Relaxed point defects in GaAlCu2O4 (C2/m)

Each is one defect in a periodic cell, named by the atoms that it adds and removes. Nearby atoms may have rearranged, and its site needn't be the most stable one. Unless it was free, the lattice is the bulk crystal's, which may come from another functional.

One O vacancy (Al10Cu20Ga10O39, charge +2), loosely relaxed in r2SCAN:
79
Lattice="-1.4756 0 9.979 5.0051 -7.2588 4.9909 5.0051 7.2588 4.9909" pbc="T T T"
O 0.476 -0.001 3.424
Cu 2.325 -2.886 3.695
Cu 2.326 2.873 3.686
Cu 2.277 -0.003 3.763
Ga 5.002 -1.464 5.039
Ga 5.002 1.463 5.039
O 5.887 -5.797 6.014
O 5.864 -2.906 6.027
O 5.865 -0.001 6.039
O 5.863 2.906 6.028
O 5.89 5.799 6.014
Cu 1.951 -1.434 6.292
Cu 1.95 1.431 6.298
O 3.782 -4.374 6.542
O 3.782 4.373 6.543
O 3.786 -1.455 6.605
O 3.785 1.451 6.606
Al 4.649 -5.82 7.472
Al 4.637 -2.935 7.473
Al 4.653 -0.001 7.498
Al 4.636 2.934 7.474
Al 4.65 5.818 7.472
O 5.492 -4.357 8.411
O 5.486 -1.448 8.448
O -0.244 0.001 8.401
O 5.487 1.447 8.448
O 5.492 4.357 8.413
Cu 1.563 -2.916 8.684
Cu 1.587 -0.003 8.731
Cu 1.564 2.919 8.676
Cu 7.311 -1.417 8.78
Cu 7.311 1.418 8.782
O 3.404 -5.82 8.929
O 3.394 -2.958 8.921
O 3.394 2.953 8.921
O 3.403 5.817 8.928
O 3.457 -0.002 9.028
Ga 4.183 -1.554 9.906
Ga 4.187 1.551 9.908
Ga 4.269 -4.391 9.969
Ga -1.444 -0.001 9.978
Ga 4.267 4.389 9.97
O 5.117 -5.804 11.007
O 5.117 -2.856 10.994
O 5.116 2.859 10.996
O 5.117 5.804 11.007
Cu 6.955 -2.796 11.238
Cu 1.25 -1.402 11.224
Cu 6.942 0.017 11.176
Cu 1.247 1.421 11.247
Cu 6.955 2.802 11.235
O 3.056 -4.327 11.539
O 3.119 -1.37 11.523
O 8.831 -0.002 11.533
O 3.118 1.366 11.523
O 3.057 4.325 11.54
Al 3.898 -5.808 12.471
Al 3.916 -2.901 12.48
Al 3.918 2.901 12.482
Al 3.897 5.808 12.472
Al 3.736 -0.001 12.631
O 4.75 -4.342 13.39
O 4.74 -1.404 13.376
O 4.74 1.405 13.38
O 4.749 4.344 13.391
Cu 6.58 -1.37 13.594
Cu 6.581 1.376 13.601
O 2.679 -5.808 13.939
O 2.692 -2.877 13.933
O 2.693 2.876 13.934
O 2.68 5.806 13.94
O 2.619 -0.002 14.042
Ga 3.538 -4.364 14.963
Ga 9.262 -0.001 14.965
Ga 3.536 4.363 14.964
Cu 6.228 -2.942 16.261
Cu 6.223 -0.001 16.266
Cu 6.227 2.937 16.266
O 8.048 -0.001 16.538

One O vacancy (Al10Cu20Ga10O39, charge +1, atomic moments summing to 0.8 μB), loosely relaxed in r2SCAN:
79
Lattice="-1.4756 0 9.979 5.0051 -7.2588 4.9909 5.0051 7.2588 4.9909" pbc="T T T"
O 0.451 0 3.408
Cu 2.319 -2.89 3.692
Cu 2.269 -0.003 3.727
Cu 2.317 2.887 3.691
Ga 4.997 -1.461 5.019
Ga 4.997 1.461 5.019
O 5.864 -5.811 6.022
O 5.86 -2.907 6.02
O 5.859 0 6.016
O 5.861 2.907 6.023
O 5.864 5.813 6.022
Cu 1.946 -1.439 6.283
Cu 1.946 1.437 6.286
O 3.782 -4.358 6.553
O 3.781 -1.456 6.58
O 3.781 1.453 6.58
O 3.784 4.356 6.555
Al 4.613 -5.819 7.47
Al 4.635 -2.916 7.489
Al 4.643 -0.001 7.48
Al 4.636 2.915 7.49
Al 4.615 5.818 7.471
O 5.484 -4.361 8.41
O 5.51 -1.451 8.393
O -0.244 0.001 8.411
O 5.51 1.45 8.393
O 5.486 4.362 8.412
Cu 1.591 -2.879 8.714
Cu 7.33 -1.435 8.713
Cu 1.597 -0.002 8.717
Cu 7.328 1.427 8.719
Cu 1.593 2.877 8.709
O 3.398 -5.807 8.942
O 3.398 5.805 8.941
O 3.431 -2.893 8.963
O 3.457 -0.001 8.984
O 3.432 2.888 8.964
Ga 4.261 -4.36 9.973
Ga 4.327 -1.452 9.972
Ga 10 0 9.988
Ga 4.334 1.449 9.976
Ga 4.26 4.359 9.974
O 5.114 -5.804 11.003
O 5.132 -2.89 11.019
O 5.13 2.893 11.019
O 5.114 5.805 11.003
Cu 6.771 0.014 11.109
Cu 1.239 -1.412 11.231
Cu 1.237 1.424 11.246
Cu 6.962 -2.857 11.266
Cu 6.961 2.857 11.265
O 3.103 -1.391 11.534
O 8.739 -0.001 11.524
O 3.102 1.389 11.534
O 3.054 -4.337 11.552
O 3.053 4.336 11.553
Al 3.909 -5.807 12.476
Al 3.912 -2.902 12.478
Al 3.912 2.902 12.479
Al 3.908 5.807 12.476
Al 3.778 0 12.586
O 4.766 -4.347 13.401
O 4.738 -1.418 13.387
O 4.736 1.419 13.39
O 4.765 4.347 13.401
Cu 6.575 -1.397 13.63
Cu 6.574 1.399 13.634
O 2.685 -5.803 13.937
O 2.688 -2.892 13.933
O 2.687 2.891 13.935
O 2.687 5.801 13.938
O 2.622 -0.002 14.004
Ga 3.543 -4.361 14.968
Ga 9.256 -0.001 14.968
Ga 3.543 4.36 14.969
Cu 6.223 -2.926 16.263
Cu 6.221 -0.002 16.258
Cu 6.224 2.928 16.268
O 8.05 -0.001 16.545

One Ga vacancy (Al10Cu20Ga9O40, charge -3), relaxed in r2SCAN:
79
Lattice="-1.4756 0 9.979 5.0051 -7.2588 4.9909 5.0051 7.2588 4.9909" pbc="T T T"
O 0.497 0 3.454
Cu 2.32 -2.921 3.706
Cu 2.322 -0.001 3.707
Cu 2.319 2.916 3.706
Ga -0.737 -0.001 4.988
O 5.847 -2.889 6.013
O 5.847 0 6.018
O 5.847 2.889 6.014
O 5.908 -5.686 6.127
O 5.909 5.686 6.129
Cu 1.94 -1.452 6.275
Cu 1.94 1.449 6.275
O 3.771 -4.342 6.571
O 3.777 -1.447 6.562
O 3.778 1.443 6.563
O 3.771 4.338 6.572
Al 4.644 -5.86 7.419
Al 4.644 5.857 7.42
Al 4.645 -2.922 7.473
Al 4.629 -0.002 7.482
Al 4.644 2.92 7.475
O -0.18 -0.001 8.253
O 5.482 -4.326 8.439
O 5.48 -1.442 8.405
O 5.479 1.441 8.405
O 5.482 4.324 8.44
Cu 1.582 -2.905 8.69
Cu 7.321 -1.471 8.672
Cu 1.57 0 8.672
Cu 7.321 1.467 8.67
Cu 1.58 2.899 8.689
O 3.419 -2.889 8.946
O 3.418 2.884 8.946
O 3.424 -5.792 8.962
O 3.413 -0.002 8.955
O 3.425 5.787 8.963
Ga 4.268 -4.363 9.978
Ga 4.269 -1.453 9.978
Ga 4.268 1.451 9.978
Ga 4.268 4.36 9.979
O 5.112 -5.79 10.995
O 5.118 -2.887 11.01
O 5.124 -0.001 11.001
O 5.118 2.885 11.012
O 5.112 5.788 10.995
Cu 6.955 -2.902 11.268
Cu 1.216 -1.47 11.287
Cu 6.968 -0.003 11.285
Cu 1.216 1.469 11.285
Cu 6.955 2.902 11.268
O 3.055 -4.326 11.517
O 3.054 4.322 11.518
O 3.058 -1.443 11.551
O 3.058 1.439 11.551
O 8.718 -0.003 11.704
Al 3.893 -5.86 12.537
Al 3.892 -2.922 12.482
Al 3.908 -0.001 12.474
Al 3.892 2.92 12.484
Al 3.893 5.857 12.538
O 4.765 -4.341 13.384
O 4.759 -1.446 13.394
O 4.76 1.445 13.394
O 4.766 4.34 13.386
Cu 6.596 -1.452 13.683
Cu 6.596 1.449 13.682
O 2.628 -5.689 13.828
O 2.629 5.683 13.83
O 2.69 -2.892 13.944
O 2.69 -0.002 13.939
O 2.689 2.887 13.944
Ga 3.53 -4.499 14.967
Ga 3.531 -1.472 14.968
Ga 3.531 1.47 14.968
Ga 3.531 4.495 14.969
Cu 6.216 -2.919 16.251
Cu 6.214 -0.001 16.251
Cu 6.217 2.919 16.251
O 8.04 -0.003 16.504

One Ga vacancy (Al10Cu20Ga9O40, charge -2, atomic moments summing to 1.1 μB), relaxed in r2SCAN:
79
Lattice="-1.4756 0 9.979 5.0051 -7.2588 4.9909 5.0051 7.2588 4.9909" pbc="T T T"
O 0.497 0 3.451
Cu 2.32 -2.92 3.704
Cu 2.32 -0.002 3.709
Cu 2.32 2.916 3.705
Ga -0.737 -0.002 4.988
O 5.85 -2.892 6.014
O 5.85 -0.001 6.018
O 5.849 2.89 6.014
O 5.911 -5.691 6.126
O 5.912 5.685 6.129
Cu 1.941 -1.456 6.275
Cu 1.941 1.448 6.275
O 3.771 -4.344 6.57
O 3.777 -1.449 6.564
O 3.776 1.444 6.563
O 3.77 4.341 6.569
Al 4.642 -5.859 7.421
Al 4.643 5.857 7.422
Al 4.642 -2.923 7.473
Al 4.629 -0.002 7.481
Al 4.642 2.92 7.474
O -0.178 -0.001 8.259
O 5.486 -4.325 8.438
O 5.485 -1.443 8.406
O 5.483 1.439 8.406
O 5.484 4.323 8.439
Cu 1.581 -2.906 8.688
Cu 7.326 -1.485 8.657
Cu 1.571 -0.002 8.661
Cu 7.324 1.477 8.659
Cu 1.58 2.897 8.686
O 3.417 -2.888 8.946
O 3.414 2.885 8.946
O 3.422 -5.791 8.962
O 3.411 -0.001 8.956
O 3.422 5.788 8.962
Ga 4.268 -4.364 9.978
Ga 4.269 -1.454 9.978
Ga 4.268 1.452 9.979
Ga 4.268 4.36 9.979
O 5.115 -5.791 10.995
O 5.122 -2.887 11.011
O 5.126 -0.001 11.001
O 5.12 2.885 11.011
O 5.115 5.788 10.995
Cu 6.956 -2.9 11.272
Cu 1.213 -1.48 11.297
Cu 6.966 -0.001 11.297
Cu 1.211 1.482 11.299
Cu 6.955 2.903 11.27
O 3.052 -4.325 11.518
O 3.051 4.322 11.519
O 3.054 -1.442 11.551
O 3.052 1.44 11.551
O 8.715 -0.002 11.699
Al 3.894 -5.86 12.535
Al 3.894 -2.922 12.483
Al 3.908 -0.001 12.476
Al 3.895 2.92 12.484
Al 3.895 5.856 12.536
O 4.766 -4.344 13.388
O 4.761 -1.447 13.394
O 4.76 1.446 13.393
O 4.766 4.341 13.387
Cu 6.596 -1.452 13.683
Cu 6.596 1.453 13.683
O 2.625 -5.687 13.828
O 2.627 5.689 13.831
O 2.687 -2.892 13.943
O 2.686 -0.002 13.939
O 2.686 2.889 13.943
Ga 3.53 -4.495 14.968
Ga 3.53 -1.472 14.968
Ga 3.531 1.469 14.967
Ga 3.532 4.492 14.968
Cu 6.216 -0.001 16.248
Cu 6.216 -2.919 16.252
Cu 6.216 2.919 16.253
O 8.04 -0.003 16.507

One Al vacancy (Al9Cu20Ga10O40, charge -3), relaxed in r2SCAN:
79
Lattice="-1.4756 0 9.979 5.0051 -7.2588 4.9909 5.0051 7.2588 4.9909" pbc="T T T"
O 0.551 -0.247 3.536
Cu 2.32 -2.922 3.703
Cu 2.325 -0.063 3.728
Cu 2.322 2.96 3.724
Ga 4.996 -1.462 4.996
Ga 4.993 4.368 4.997
Ga 4.982 -7.221 5.075
Ga 4.984 -4.393 5.073
O 5.877 -2.859 6.015
O 5.866 0.018 6.014
O 5.865 2.888 6.012
O 5.877 5.765 6.016
Cu 1.946 -1.433 6.275
Cu 1.954 1.449 6.281
O 3.714 -4.111 6.44
O 3.787 -1.387 6.559
O 3.791 1.451 6.559
O 3.787 4.286 6.56
Al 4.634 -2.94 7.483
Al 4.635 0.005 7.484
Al 4.635 2.896 7.485
Al 4.635 5.842 7.485
O 5.484 -1.384 8.41
O -0.265 -0.016 8.399
O 5.479 1.452 8.41
O 5.483 4.288 8.41
O 5.553 -4.11 8.525
Cu 1.57 -2.891 8.689
Cu 7.324 -1.433 8.692
Cu 1.561 0.003 8.7
Cu 7.315 1.45 8.69
Cu 1.56 2.897 8.696
O 3.394 -2.861 8.952
O 3.403 0.015 8.955
O 3.404 2.886 8.957
O 3.394 5.763 8.953
O 3.306 -5.811 9.147
Ga 4.289 -7.222 9.896
Ga 4.286 -4.394 9.894
Ga 4.277 -1.461 9.972
Ga 4.257 1.451 9.982
Ga 4.276 4.367 9.973
O 5.132 -5.806 11.027
O 5.104 -2.884 11.027
O 5.105 0.011 11.011
O 5.103 2.893 11.01
O 5.104 5.789 11.029
Cu 6.947 -0.058 11.244
Cu 1.23 1.452 11.216
Cu 6.945 2.961 11.239
Cu 6.951 -2.923 11.268
Cu 1.22 -1.466 11.267
O 8.721 -0.247 11.435
O 3.053 -4.341 11.558
O 3.049 -1.438 11.55
O 3.048 1.45 11.562
O 3.049 4.338 11.551
Al 3.897 -5.807 12.474
Al 3.897 -2.918 12.473
Al 3.898 -0.002 12.474
Al 3.897 2.904 12.475
Al 3.897 5.819 12.475
O 4.74 -4.339 13.388
O 4.746 -1.436 13.396
O 4.747 1.452 13.387
O 4.746 4.339 13.398
Cu 6.575 -1.464 13.68
Cu 6.565 1.447 13.734
O 2.662 -5.809 13.921
O 2.691 -2.886 13.92
O 2.69 0.009 13.937
O 2.689 2.892 13.938
O 2.69 5.788 13.92
Ga 3.537 1.452 14.965
O 4.49 -5.807 15.801
Cu 6.234 0.004 16.248
Cu 6.233 2.899 16.247
Cu 6.224 -2.895 16.26
O 8.06 -0.018 16.55

One Al vacancy (Al9Cu20Ga10O40, charge -2, atomic moments summing to 1.1 μB), relaxed in r2SCAN:
79
Lattice="-1.4756 0 9.979 5.0051 -7.2588 4.9909 5.0051 7.2588 4.9909" pbc="T T T"
O 0.553 -0.247 3.537
Cu 2.319 -2.924 3.702
Cu 2.323 -0.082 3.733
Cu 2.321 2.977 3.728
Ga 4.998 -1.462 4.997
Ga 4.996 4.369 4.997
Ga 4.984 -7.221 5.073
Ga 4.986 -4.394 5.071
O 5.878 -2.864 6.017
O 5.868 0.016 6.012
O 5.866 2.888 6.01
O 5.878 5.767 6.017
Cu 1.946 -1.431 6.276
Cu 1.953 1.447 6.284
O 3.711 -4.11 6.439
O 3.785 -1.387 6.558
O 3.789 1.45 6.558
O 3.785 4.287 6.559
Al 4.634 -2.939 7.484
Al 4.636 0.006 7.485
Al 4.634 2.895 7.485
Al 4.636 5.841 7.484
O 5.486 -1.386 8.41
O -0.262 -0.016 8.4
O 5.481 1.452 8.411
O 5.485 4.288 8.411
O 5.555 -4.117 8.523
Cu 1.571 -2.892 8.688
Cu 7.324 -1.431 8.691
Cu 1.562 0 8.697
Cu 7.317 1.453 8.687
Cu 1.561 2.897 8.696
O 3.393 -2.863 8.952
O 3.402 0.014 8.958
O 3.402 2.887 8.958
O 3.392 5.767 8.952
O 3.301 -5.809 9.144
Ga 4.287 -7.221 9.898
Ga 4.284 -4.394 9.896
Ga 4.274 -1.462 9.972
Ga 4.259 1.451 9.981
Ga 4.273 4.368 9.972
O 5.133 -5.806 11.025
O 5.108 -2.885 11.026
O 5.111 0.01 11.011
O 5.107 2.894 11.011
O 5.107 5.788 11.028
Cu 6.949 -0.074 11.24
Cu 1.231 1.453 11.209
Cu 6.946 2.983 11.235
Cu 6.951 -2.924 11.27
Cu 1.219 -1.465 11.268
O 8.719 -0.24 11.437
O 3.05 -4.341 11.557
O 3.047 -1.438 11.551
O 3.047 1.451 11.561
O 3.045 4.339 11.55
Al 3.897 -5.807 12.474
Al 3.897 -2.919 12.473
Al 3.898 -0.004 12.474
Al 3.897 2.905 12.475
Al 3.897 5.82 12.475
O 4.743 -4.34 13.39
O 4.749 -1.438 13.397
O 4.749 1.451 13.387
O 4.748 4.339 13.398
Cu 6.576 -1.464 13.681
Cu 6.564 1.447 13.739
O 2.661 -5.808 13.924
O 2.688 -2.884 13.92
O 2.685 0.009 13.937
O 2.685 2.893 13.938
O 2.686 5.788 13.921
Ga 3.535 1.451 14.966
O 4.494 -5.808 15.804
Cu 6.233 0.003 16.25
Cu 6.223 -2.896 16.259
Cu 6.231 2.902 16.251
O 8.057 -0.018 16.549

One interstitial O atom (Al10Cu20Ga10O41, charge -2), loosely relaxed in r2SCAN:
81
Lattice="-1.4756 0 9.979 5.0051 -7.2588 4.9909 5.0051 7.2588 4.9909" pbc="T T T"
O 0.474 -0.021 3.443
Cu 2.403 -2.949 3.745
Cu 2.328 0.02 3.657
Cu 2.326 2.908 3.698
Ga 4.981 -1.454 4.998
Ga -0.726 -0.013 4.988
Ga 5.012 1.449 5.002
Ga 5.014 4.36 5.003
O 5.86 0.02 6.027
O 5.871 2.905 6.023
O 5.859 5.792 6.025
O 5.828 -5.97 6.126
O 5.824 -2.734 6.134
Cu 1.951 -1.396 6.281
Cu 1.965 1.495 6.303
O 3.834 -4.355 6.58
O 3.755 -1.399 6.588
O 3.82 1.462 6.576
O 3.823 4.345 6.577
Al 4.606 -5.813 7.483
Al 4.604 -2.895 7.484
Al 4.663 0.012 7.499
Al 4.703 2.904 7.503
Al 4.666 5.796 7.499
O 5.494 -4.354 8.418
O 5.478 -1.43 8.436
O -0.239 -0.005 8.408
O 5.56 1.442 8.426
O 5.562 4.366 8.426
Cu 1.671 2.896 8.467
Cu 1.589 -2.903 8.724
Cu 7.331 -1.479 8.66
Cu 1.59 0.019 8.706
Cu 7.406 1.503 8.734
O 3.523 2.901 8.926
O 3.422 -5.817 8.954
O 3.419 -2.894 8.954
O 3.434 0.027 8.965
O 3.439 5.776 8.965
Ga 4.294 -4.353 9.972
Ga 4.277 -1.441 9.979
Ga 9.979 0.007 9.989
Ga 4.291 1.461 9.995
Ga 4.294 4.341 9.996
O 1.054 2.914 10.306
O 5.123 -5.825 10.972
O 5.126 -2.882 10.973
O 5.137 -0.004 11.017
O 5.167 2.901 11.031
O 5.138 5.811 11.015
Cu 7.028 2.908 11.231
Cu 6.973 -2.95 11.294
Cu 1.222 -1.383 11.278
Cu 6.956 -0.059 11.283
Cu 1.239 1.286 11.376
O 3.028 -4.355 11.487
O 3.065 -1.451 11.553
O 8.762 -0.048 11.581
O 3.12 1.421 11.593
O 3.125 4.383 11.593
Al 3.893 -5.802 12.453
Al 3.895 -2.91 12.453
Al 3.932 -0.005 12.492
Al 3.921 2.902 12.486
Al 3.933 5.81 12.491
O 4.789 -4.357 13.163
O 4.771 -1.448 13.396
O 4.775 1.456 13.434
O 4.775 4.351 13.434
Cu 6.601 -1.488 13.696
Cu 6.596 1.436 13.714
O 2.771 -5.776 13.958
O 2.775 -2.935 13.961
O 2.697 -0.002 13.95
O 2.697 2.903 13.95
O 2.697 5.806 13.952
Ga 4.12 -4.349 15.025
Cu 6.224 2.91 16.212
Cu 6.227 -0.072 16.274
Cu 6.247 -2.726 16.373
O 8.073 -0.003 16.543

One interstitial O atom (Al10Cu20Ga10O41, charge -1, atomic moments summing to 1 μB), loosely relaxed in r2SCAN:
81
Lattice="-1.4756 0 9.979 5.0051 -7.2588 4.9909 5.0051 7.2588 4.9909" pbc="T T T"
O 0.481 -0.018 3.441
Cu 2.331 0.012 3.666
Cu 2.327 2.904 3.72
Cu 2.399 -2.953 3.752
Ga 4.992 -1.457 5.005
Ga -0.723 -0.014 4.989
Ga 5.016 1.447 5.002
Ga 5.017 4.357 5.003
O 5.866 0.014 6.03
O 5.871 2.903 6.026
O 5.86 5.795 6.027
O 5.84 -5.936 6.121
O 5.838 -2.769 6.131
Cu 1.955 -1.418 6.282
Cu 1.975 1.457 6.269
O 3.835 -4.355 6.574
O 3.765 -1.41 6.586
O 3.812 1.46 6.579
O 3.812 4.345 6.579
Al 4.613 -5.81 7.487
Al 4.609 -2.899 7.49
Al 4.664 0.008 7.503
Al 4.706 2.902 7.505
Al 4.666 5.797 7.502
O 5.5 -4.355 8.426
O 5.485 -1.434 8.436
O -0.239 -0.005 8.411
O 5.553 1.443 8.427
O 5.556 4.361 8.427
Cu 1.654 2.904 8.451
Cu 1.592 -2.91 8.721
Cu 7.332 -1.47 8.678
Cu 1.59 -0.015 8.697
Cu 7.401 1.508 8.745
O 3.501 2.902 8.923
O 3.427 -5.817 8.959
O 3.423 -2.896 8.959
O 3.43 0.021 8.964
O 3.436 5.78 8.965
Ga 4.295 -4.354 9.976
Ga 4.278 -1.439 9.981
Ga 9.987 0.008 9.994
Ga 4.286 1.457 9.995
Ga 4.294 4.343 9.996
O 1.083 2.928 10.226
O 5.135 -5.826 10.98
O 5.136 -2.883 10.982
O 5.136 -0.002 11.018
O 5.16 2.899 11.026
O 5.137 5.808 11.017
Cu 7.022 2.906 11.233
Cu 6.979 -2.906 11.27
Cu 1.219 -1.403 11.28
Cu 6.961 -0.03 11.28
Cu 1.235 1.339 11.377
O 3.035 -4.356 11.495
O 3.06 -1.45 11.555
O 8.771 -0.04 11.578
O 3.109 1.428 11.594
O 3.114 4.373 11.595
Al 3.894 -5.809 12.451
Al 3.895 -2.904 12.452
Al 3.932 -0.003 12.493
Al 3.926 2.9 12.491
Al 3.934 5.806 12.493
O 4.792 -4.358 13.172
O 4.773 -1.448 13.4
O 4.777 1.454 13.433
O 4.775 4.35 13.433
Cu 6.603 -1.446 13.684
Cu 6.601 1.448 13.713
O 2.774 -5.769 13.963
O 2.779 -2.943 13.968
O 2.697 -0.006 13.953
O 2.694 2.902 13.956
O 2.695 5.807 13.953
Ga 4.017 -4.352 15.008
Cu 6.227 2.908 16.217
Cu 6.231 -0.032 16.272
Cu 6.241 -2.775 16.383
O 8.069 -0.007 16.544

One interstitial Ga atom (Al10Cu20Ga11O40, charge +3), loosely relaxed in r2SCAN:
81
Lattice="-1.4756 0 9.979 5.0051 -7.2588 4.9909 5.0051 7.2588 4.9909" pbc="T T T"
O 0.501 -0.018 3.438
Cu 2.351 -2.947 3.701
Cu 2.326 2.908 3.726
Cu 2.317 -0.061 3.759
Ga 5 -1.452 4.998
Ga 5.005 4.362 4.991
O 5.856 -5.835 6.048
O 5.853 -2.874 6.048
O 5.866 0.013 6.016
O 5.875 2.908 5.988
O 5.867 5.798 6.017
Cu 1.962 1.417 6.23
Cu 1.974 -1.454 6.308
O 3.814 -4.359 6.567
O 3.792 -1.441 6.573
O 3.784 1.462 6.568
O 3.784 4.344 6.571
Al 4.684 2.904 7.442
Al 4.635 -5.808 7.506
Al 4.633 -2.903 7.505
Al 4.643 -0.003 7.479
Al 4.645 5.812 7.479
Cu 1.594 2.885 8.244
O 5.51 -4.353 8.424
O 5.505 -1.43 8.427
O -0.224 0.018 8.429
O 5.525 1.478 8.383
O 5.523 4.332 8.384
Cu 1.59 -2.901 8.699
Cu 7.322 -1.391 8.749
Cu 1.608 0.013 8.713
Cu 7.365 1.475 8.663
O 3.424 -5.81 8.959
O 3.424 -2.9 8.959
O 3.45 0.032 8.976
O 3.4 2.897 9.018
O 3.45 5.774 8.974
Ga 4.259 -7.248 9.981
Ga 4.283 -4.353 9.985
Ga 4.26 -1.463 9.981
Ga 10.006 -0.001 9.987
Ga 4.463 1.398 9.966
Ga 4.459 4.409 9.963
Ga 2.042 2.903 10.478
O 5.132 -5.814 11.012
O 5.133 -2.892 11.015
O 5.139 -0.01 11.043
O 5.141 2.907 11.009
O 5.14 5.818 11.041
Cu 6.971 -2.86 11.225
Cu 1.219 -1.505 11.277
Cu 6.978 -0.024 11.299
Cu 6.994 2.899 11.288
O 3.053 -4.355 11.542
Cu 1.131 1.069 11.493
O 3.033 1.515 11.508
O 3.031 4.289 11.509
O 3.052 -1.436 11.561
O 8.798 -0.014 11.562
Al 3.898 -5.806 12.474
Al 3.898 -2.904 12.475
Al 3.951 -0.042 12.51
Al 4.007 2.906 12.544
Al 3.953 5.852 12.509
O 4.757 -4.355 13.373
O 4.78 -1.466 13.422
O 4.763 1.435 13.388
O 4.762 4.378 13.386
Cu 6.616 -1.464 13.703
Cu 6.6 1.452 13.682
O 2.706 -5.805 13.95
O 2.685 0.004 13.93
O 2.695 2.906 13.921
O 2.684 5.804 13.928
O 2.703 -2.91 13.952
Ga 3.548 -4.355 14.983
Ga 3.531 1.454 14.969
Cu 6.237 2.91 16.225
Cu 6.228 0.052 16.261
Cu 6.135 -2.513 16.479
O 8.058 -0.018 16.55

One interstitial Ga atom (Al10Cu20Ga11O40, charge +2, atomic moments summing to 1 μB), loosely relaxed in r2SCAN:
81
Lattice="-1.4756 0 9.979 5.0051 -7.2588 4.9909 5.0051 7.2588 4.9909" pbc="T T T"
Ga 0 0.001 0.005
O 0.497 -0.015 3.437
Cu 2.351 -2.936 3.699
Cu 2.331 2.907 3.706
Cu 2.315 -0.069 3.782
Ga 5.004 -1.45 4.996
O 5.85 -5.842 6.048
O 5.851 -2.863 6.048
O 5.87 0.012 6.02
O 5.871 2.904 6.002
O 5.869 5.798 6.019
Cu 1.971 1.395 6.214
Cu 1.972 -1.434 6.303
O 3.815 -4.355 6.563
O 3.792 -1.434 6.575
O 3.792 1.458 6.566
O 3.792 4.345 6.566
Al 4.638 -5.809 7.496
Al 4.637 -2.899 7.497
Al 4.649 0 7.485
Al 4.681 2.902 7.466
Al 4.649 5.806 7.485
Cu 1.629 2.908 8.185
O 5.509 -4.353 8.415
O 5.505 -1.433 8.428
O -0.231 0.016 8.422
O 5.525 1.462 8.396
O 5.524 4.345 8.393
Cu 1.597 -2.907 8.705
Cu 1.602 0.022 8.711
Cu 7.359 1.475 8.688
Cu 7.324 -1.386 8.772
O 3.433 -5.809 8.955
O 3.431 -2.901 8.955
O 3.443 0.024 8.97
O 3.444 2.902 8.988
O 3.446 5.779 8.971
Ga 4.288 -4.353 9.981
Ga 4.264 -1.456 9.982
Ga 4.404 1.415 9.979
Ga 4.409 4.387 9.979
Ga 1.844 2.897 10.456
O 5.134 -5.813 11.005
O 5.136 -2.893 11.008
O 5.144 -0.016 11.034
O 5.152 2.901 11.02
O 5.143 5.823 11.032
Cu 6.977 -2.847 11.206
Cu 1.223 -1.525 11.272
Cu 6.978 -0.023 11.292
Cu 6.997 2.901 11.274
O 3.052 -4.355 11.532
Cu 1.15 1.001 11.519
O 3.067 1.476 11.54
O 3.068 4.327 11.535
O 3.054 -1.444 11.559
O 8.799 -0.021 11.565
Al 3.901 -5.802 12.473
Al 3.901 -2.906 12.473
Al 3.946 -0.026 12.5
Al 3.988 2.903 12.528
Al 3.947 5.834 12.5
O 4.755 -4.352 13.357
O 4.775 -1.464 13.415
O 4.773 1.438 13.404
O 4.771 4.37 13.402
Cu 6.61 -1.467 13.702
Cu 6.606 1.45 13.694
O 2.706 -5.8 13.949
O 2.704 -2.909 13.949
O 2.686 0 13.936
O 2.697 2.903 13.927
O 2.69 5.806 13.937
Ga 3.567 -4.353 14.981
Ga 9.267 0.004 14.973
Ga 3.536 1.45 14.97
Ga 3.537 4.357 14.971
Cu 6.234 2.906 16.227
Cu 6.23 0.073 16.259
Cu 6.157 -2.455 16.506
O 8.061 -0.008 16.55

One interstitial Al atom (Al11Cu20Ga10O40, charge +3), loosely relaxed in r2SCAN:
81
Lattice="-1.4756 0 9.979 5.0051 -7.2588 4.9909 5.0051 7.2588 4.9909" pbc="T T T"
O 0.514 0.01 3.418
Cu 2.303 -2.618 3.525
Cu 2.338 0.025 3.733
Cu 2.338 2.903 3.724
Ga 3.327 -4.36 4.764
Ga -0.703 0 4.995
O 5.933 -5.809 6.038
O 5.933 -2.894 6.041
O 5.886 -0.018 6.022
O 5.896 2.901 6.025
O 5.887 5.823 6.023
Cu 1.985 1.449 6.248
Cu 1.982 -1.446 6.287
O 3.817 -1.49 6.549
O 3.763 -4.353 6.604
O 3.807 1.443 6.554
O 3.809 4.361 6.552
Al 4.661 -5.811 7.508
Al 4.661 -2.895 7.509
Al 4.637 -0.01 7.482
Al 4.681 2.902 7.476
Al 4.638 5.816 7.482
O 5.515 -4.352 8.384
O 5.523 -1.458 8.412
O -0.235 0.037 8.429
O 5.503 1.424 8.395
O 5.502 4.384 8.396
Cu 7.308 1.161 8.513
Cu 1.72 2.906 8.473
Cu 7.348 -1.472 8.732
Cu 1.6 0.002 8.703
Cu 1.603 -2.88 8.753
O 3.442 -5.802 8.965
O 3.442 -2.905 8.966
O 3.433 -0.01 8.956
O 3.493 2.899 8.95
O 3.437 5.814 8.957
Ga 4.301 -4.352 9.987
Ga 4.301 -1.446 9.987
Ga -1.451 -0.009 9.981
Ga 4.305 1.436 9.988
Ga 4.305 4.365 9.988
O 5.149 -5.797 11.017
O 5.151 -2.907 11.019
O 5.165 -0.009 11.021
O 5.122 2.904 11.036
O 5.16 5.817 11.016
Cu 6.991 -2.894 11.241
Cu 1.248 -1.442 11.225
Cu 6.993 -0.006 11.275
Cu 1.294 1.261 11.397
O 8.828 0.038 11.538
O 3.078 -4.356 11.587
O 3.071 -1.454 11.554
O 3.101 1.431 11.571
Cu 6.867 2.904 11.608
O 3.1 4.37 11.572
Al 3.92 -5.814 12.46
Al 3.92 -2.896 12.462
Al 3.95 -0.008 12.49
Al 3.914 2.902 12.498
Al 3.95 5.813 12.488
O 4.829 -4.355 13.406
O 4.772 -1.488 13.425
O 4.789 1.442 13.422
O 4.79 4.364 13.421
Cu 6.609 -1.454 13.699
Cu 6.607 1.431 13.745
O 2.662 -5.847 13.913
O 2.661 -2.87 13.916
O 2.7 -0.007 13.943
O 2.699 2.901 13.947
O 2.706 5.81 13.947
Ga 3.544 -1.441 14.972
Ga 3.556 1.45 14.976
Ga 3.561 4.35 14.976
Al 4.924 -4.351 15.16
Cu 6.253 -0.022 16.211
Cu 6.256 2.9 16.241
Cu 6.299 -2.709 16.396
O 8.077 -0.003 16.543
